Relaxed crystal structures

MgZrN2 (Fd-3m), relaxed in r2SCAN:
{"group": "Fd-3m", "origin": 2, "cell": {"a": 9.029}, "sites": [["Mg", "16c", 0, 0, 0], ["Zr", "16d", 0.5, 0.5, 0.5], ["N", "32e", 0.254, 0.254, 0.254]]}

Li8Zr7N12 (C2/m), relaxed in r2SCAN:
{"group": "C2/m", "cell": {"a": 5.634, "b": 9.758, "c": 10.808, "beta": 100.01}, "sites": [["Zr", "2a", 0, 0, 0], ["Li", "4g", 0, 0.3332, 0], ["N", "4i", 0.7288, 0, 0.1307], ["N", "8j", 0.701, 0.3426, 0.1307], ["Zr", "4i", 0.4166, 0, 0.2439], ["Zr", "8j", 0.4137, 0.3323, 0.244], ["N", "4i", 0.1205, 0, 0.3606], ["N", "8j", 0.119, 0.3332, 0.3574], ["Li", "4i", 0.816, 0, 0.4401], ["Li", "8j", 0.8122, 0.3346, 0.4406]]}

Ca4ZrN4 (P-43m), relaxed in r2SCANh:
{"group": "P-43m", "cell": {"a": 5.361}, "sites": [["Zr", "1a", 0, 0, 0], ["Ca", "1b", 0.5, 0.5, 0.5], ["Ca", "3c", 0, 0.5, 0.5], ["N", "4e", 0.2373, 0.2373, 0.2373]]}

Ca4ZrN4 (C2/c), relaxed in r2SCANh:
{"group": "C2/c", "cell": {"a": 11.669, "b": 5.872, "c": 9.529, "beta": 114.1}, "sites": [["Ca", "8f", 0.1089, 0.1409, 0.4449], ["Ca", "8f", 0.2043, 0.296, 0.1551], ["Zr", "4e", 0, 0.6994, 0.25], ["N", "8f", 0.0966, 0.0566, 0.6821], ["N", "8f", 0.154, 0.4792, 0.9104]]}

Li24Zr15N28 (P3), relaxed in r2SCANh:
{"group": "P3", "cell": {"a": 8.677, "c": 10.837}, "sites": [["Zr", "1a", 0, 0, 0.292], ["Zr", "3d", 0.8061, 0.7571, 0.0113], ["Zr", "3d", 0.3735, 0.4701, 0.0132], ["Zr", "1c", "2/3", "1/3", 0.002], ["Zr", "3d", 0.8075, 0.7565, 0.5213], ["Zr", "3d", 0.3879, 0.4827, 0.5044], ["Zr", "1c", "2/3", "1/3", 0.4912], ["N", "1a", 0, 0, 0.1069], ["N", "3d", 0.2964, 0.8622, 0.1176], ["N", "3d", 0.7172, 0.1504, 0.1153], ["N", "3d", 0.1789, 0.2232, 0.3951], ["N", "3d", 0.618, 0.5256, 0.3962], ["N", "1b", "1/3", "2/3", 0.3959], ["N", "1a", 0, 0, 0.6253], ["N", "3d", 0.2883, 0.8579, 0.6163], ["N", "3d", 0.7133, 0.1405, 0.6159], ["N", "3d", 0.1906, 0.2392, 0.897], ["N", "3d", 0.6183, 0.5233, 0.8931], ["N", "1b", "1/3", "2/3", 0.8969], ["Li", "3d", 0.2652, 0.8573, 0.3015], ["Li", "3d", 0.7229, 0.12, 0.2981], ["Li", "3d", 0.6161, 0.5135, 0.198], ["Li", "1b", "1/3", "2/3", 0.2014], ["Li", "1a", 0, 0, 0.8222], ["Li", "3d", 0.2915, 0.8592, 0.8217], ["Li", "3d", 0.7163, 0.1407, 0.8197], ["Li", "3d", 0.192, 0.2444, 0.7073], ["Li", "3d", 0.6155, 0.5138, 0.7033], ["Li", "1b", "1/3", "2/3", 0.7028]]}

Li28Zr17N32 (Cm), relaxed in r2SCAN:
{"group": "Cm", "cell": {"a": 11.377, "b": 13.139, "c": 10.861, "beta": 90.01}, "sites": [["Zr", "2a", 0, 0, 0.292], ["Zr", "2a", 0.8318, 0, 0.0117], ["Zr", "4b", 0.0861, 0.1272, 0.0109], ["Zr", "4b", 0.836, 0.2457, 0.0123], ["Zr", "2a", 0.3298, 0, 0.0142], ["Zr", "4b", 0.5817, 0.1246, 0.0025], ["Zr", "2a", 0.8284, 0, 0.521], ["Zr", "4b", 0.0846, 0.1273, 0.5204], ["Zr", "4b", 0.8315, 0.253, 0.5038], ["Zr", "2a", 0.3394, 0, 0.5086], ["Zr", "4b", 0.5848, 0.1263, 0.496], ["N", "2a", 0.001, 0, 0.1063], ["N", "4b", 0.0041, 0.2529, 0.1153], ["N", "2a", 0.4969, 0, 0.1193], ["N", "4b", 0.2522, 0.1311, 0.1168], ["N", "4b", 0.7453, 0.1221, 0.115], ["N", "2a", 0.155, 0, 0.3945], ["N", "4b", 0.9218, 0.1179, 0.3947], ["N", "4b", 0.1679, 0.2486, 0.3963], ["N", "2a", 0.6686, 0, 0.395], ["N", "4b", 0.4151, 0.1246, 0.3938], ["N", "2a", 0.0008, 0, 0.6253], ["N", "4b", -0.0005, 0.2496, 0.6159], ["N", "2a", 0.4974, 0, 0.6135], ["N", "4b", 0.2517, 0.1256, 0.6167], ["N", "4b", 0.7501, 0.1253, 0.6161], ["N", "2a", 0.1688, 0, 0.8977], ["N", "4b", 0.9173, 0.1251, 0.8959], ["N", "4b", 0.1667, 0.2512, 0.8933], ["N", "2a", 0.6654, 0, 0.8912], ["N", "4b", 0.416, 0.1255, 0.8942], ["Li", "4b", -0.0079, 0.2351, 0.2994], ["Li", "2a", 0.4963, 0, 0.3086], ["Li", "4b", 0.2412, 0.1134, 0.3015], ["Li", "4b", 0.7686, 0.1216, 0.2998], ["Li", "4b", 0.1669, 0.256, 0.1984], ["Li", "2a", 0.661, 0, 0.1955], ["Li", "4b", 0.4186, 0.1275, 0.1973], ["Li", "2a", 0.0006, 0, 0.822], ["Li", "4b", -0.0005, 0.249, 0.8189], ["Li", "2a", 0.4927, 0, 0.818], ["Li", "4b", 0.2526, 0.1273, 0.8212], ["Li", "4b", 0.7513, 0.1228, 0.8188], ["Li", "2a", 0.1707, 0, 0.708], ["Li", "4b", 0.9158, 0.1267, 0.7053], ["Li", "4b", 0.1679, 0.2547, 0.7033], ["Li", "2a", 0.6574, 0, 0.7013], ["Li", "4b", 0.4193, 0.1265, 0.6997]]}
